Relaxed surfaces of Zr2Ir3Pt3 (P4mm)

Miller indices refer to the conventional cell with roughly a = 4.0 Å, c = 8.0 Å. A slab's termination, or an adsorbate's site, needn't be the most stable one. Unless it was free, the lattice is the bulk crystal's, which may come from another functional.

A (001) slab (6 Ir, 6 Pt and 4 Zr atoms), relaxed in r2SCAN with the first 8 atoms held:
16
Lattice="3.9855 0 0 0 3.9855 0 0 0 28.902" pbc="T T F"
Ir 1.993 0 11.452
Ir 0 1.993 11.452
Zr 0 0 13.39
Pt 1.993 1.993 13.432
Pt 1.993 0 15.47
Pt 0 1.993 15.47
Zr 0 0 17.505
Ir 1.993 1.993 17.466
Pt 1.993 0 7.608
Pt 0 1.993 7.608
Zr 0 0 9.497
Ir 1.993 1.993 9.514
Ir 1.993 0 19.437
Ir 0 1.993 19.437
Pt 1.993 1.993 21.327
Zr 0 0 21.352

A (112) slab (15 Ir, 15 Pt and 10 Zr atoms), relaxed in r2SCAN with the first 8 atoms held:
40
Lattice="5.6363 0 0 0 9.7617 0 0 0 24.279" pbc="T T F"
Ir 1.409 7.281 12.133
Ir 4.227 7.281 12.133
Zr 0 9.677 12.102
Pt 2.818 9.712 12.126
Pt 1.409 2.428 12.152
Pt 4.227 2.428 12.152
Ir 0 4.871 12.154
Zr 2.818 4.903 12.177
Zr 0 3.177 7.542
Pt 2.818 3.201 7.548
Ir 1.45 0.776 7.614
Ir 4.186 0.776 7.614
Pt 1.389 5.729 7.588
Pt 4.248 5.729 7.588
Zr 2.818 8.147 7.557
Ir 0 8.132 7.663
Pt 0 1.602 9.845
Zr 2.818 1.579 9.755
Zr 0 6.522 9.843
Ir 1.43 8.904 9.835
Ir 4.206 8.904 9.835
Pt 1.4 4.063 9.862
Pt 4.236 4.063 9.862
Ir 2.818 6.506 9.876
Pt 1.416 0.789 14.426
Pt 4.221 0.789 14.426
Ir 2.818 3.215 14.44
Ir 1.399 5.648 14.427
Ir 4.238 5.648 14.427
Pt 0 8.073 14.4
Zr 0 3.251 14.491
Zr 2.818 8.046 14.486
Ir 1.386 3.995 16.65
Ir 4.25 3.995 16.65
Ir 0 1.641 16.652
Zr 2.818 1.629 16.749
Zr 0 6.397 16.721
Pt 2.818 6.447 16.711
Pt 1.423 8.885 16.715
Pt 4.213 8.885 16.715

A (113) slab (18 Ir, 18 Pt and 12 Zr atoms), relaxed in r2SCAN with the first 20 atoms held:
48
Lattice="5.6363 0 0 2.8181 11.6189 0 0 0 26.0822" pbc="T T F"
Zr 5.636 8.131 10.819
Pt 2.818 8.159 10.85
Pt 4.227 10.583 11.366
Pt 7.045 10.583 11.366
Ir 2.818 1.358 11.852
Zr 5.636 1.385 11.881
Ir 1.409 3.725 12.309
Ir 4.227 3.725 12.309
Zr 2.818 6.08 12.752
Pt 5.636 6.109 12.783
Pt 4.227 8.532 13.299
Pt 7.045 8.532 13.299
Ir 2.818 10.927 13.785
Zr 5.636 10.954 13.814
Ir 1.409 1.674 14.242
Ir 4.227 1.674 14.242
Zr 5.636 4.029 14.685
Pt 2.818 4.058 14.716
Pt 4.227 6.482 15.232
Pt 7.045 6.482 15.232
Pt 1.428 3.195 7.628
Pt 4.208 3.195 7.628
Zr 5.636 5.484 8.017
Ir 2.818 5.483 8.119
Ir 4.276 7.791 8.52
Ir 6.997 7.791 8.52
Zr 2.818 10.153 8.921
Pt 5.636 10.158 8.931
Pt 1.394 0.975 9.429
Pt 4.243 0.975 9.429
Zr 2.818 3.398 9.948
Ir 5.636 3.381 9.933
Ir 4.247 5.762 10.393
Ir 7.025 5.762 10.393
Ir 5.636 8.841 15.705
Zr 2.818 8.894 15.742
Ir 4.208 11.287 16.169
Ir 7.064 11.287 16.169
Zr 2.818 1.979 16.744
Pt 5.636 2.038 16.707
Pt 1.385 4.4 17.102
Pt 4.251 4.4 17.102
Ir 2.818 6.852 17.557
Zr 5.636 6.822 17.668
Ir 4.174 9.12 18.019
Ir 7.098 9.12 18.019
Pt 5.636 11.345 18.459
Zr 2.818 11.479 18.456

A (111) slab (12 Ir, 12 Pt and 8 Zr atoms), relaxed in r2SCAN with the first 12 atoms held:
32
Lattice="5.6363 0 0 2.8181 8.4537 0 0 0 24.9594" pbc="T T F"
Zr 2.818 6.601 10.847
Ir 5.636 6.564 10.833
Pt 1.409 4.213 11.497
Pt 4.227 4.213 11.497
Pt 2.818 1.821 12.146
Zr 5.636 1.782 12.132
Ir 4.227 7.938 12.814
Ir 7.045 7.938 12.814
Ir 2.818 5.625 13.49
Zr 5.636 5.662 13.503
Pt 1.409 3.273 14.153
Pt 4.227 3.273 14.153
Ir 1.411 1.283 7.675
Ir 4.225 1.283 7.675
Zr 5.636 7.55 8.204
Ir 2.818 7.497 8.314
Pt 4.219 5.237 8.837
Pt 7.054 5.237 8.837
Zr 2.818 2.794 9.4
Pt 5.636 2.857 9.464
Ir 1.424 0.441 10.182
Ir 4.212 0.441 10.182
Pt 5.636 0.854 14.795
Zr 2.818 0.879 14.863
Ir 4.223 6.948 15.545
Ir 7.049 6.948 15.545
Ir 5.636 4.68 16.048
Zr 2.818 4.686 16.122
Pt 1.411 2.306 16.807
Pt 4.225 2.306 16.807
Zr 2.818 8.42 17.335
Pt 2.818 0.01 17.357
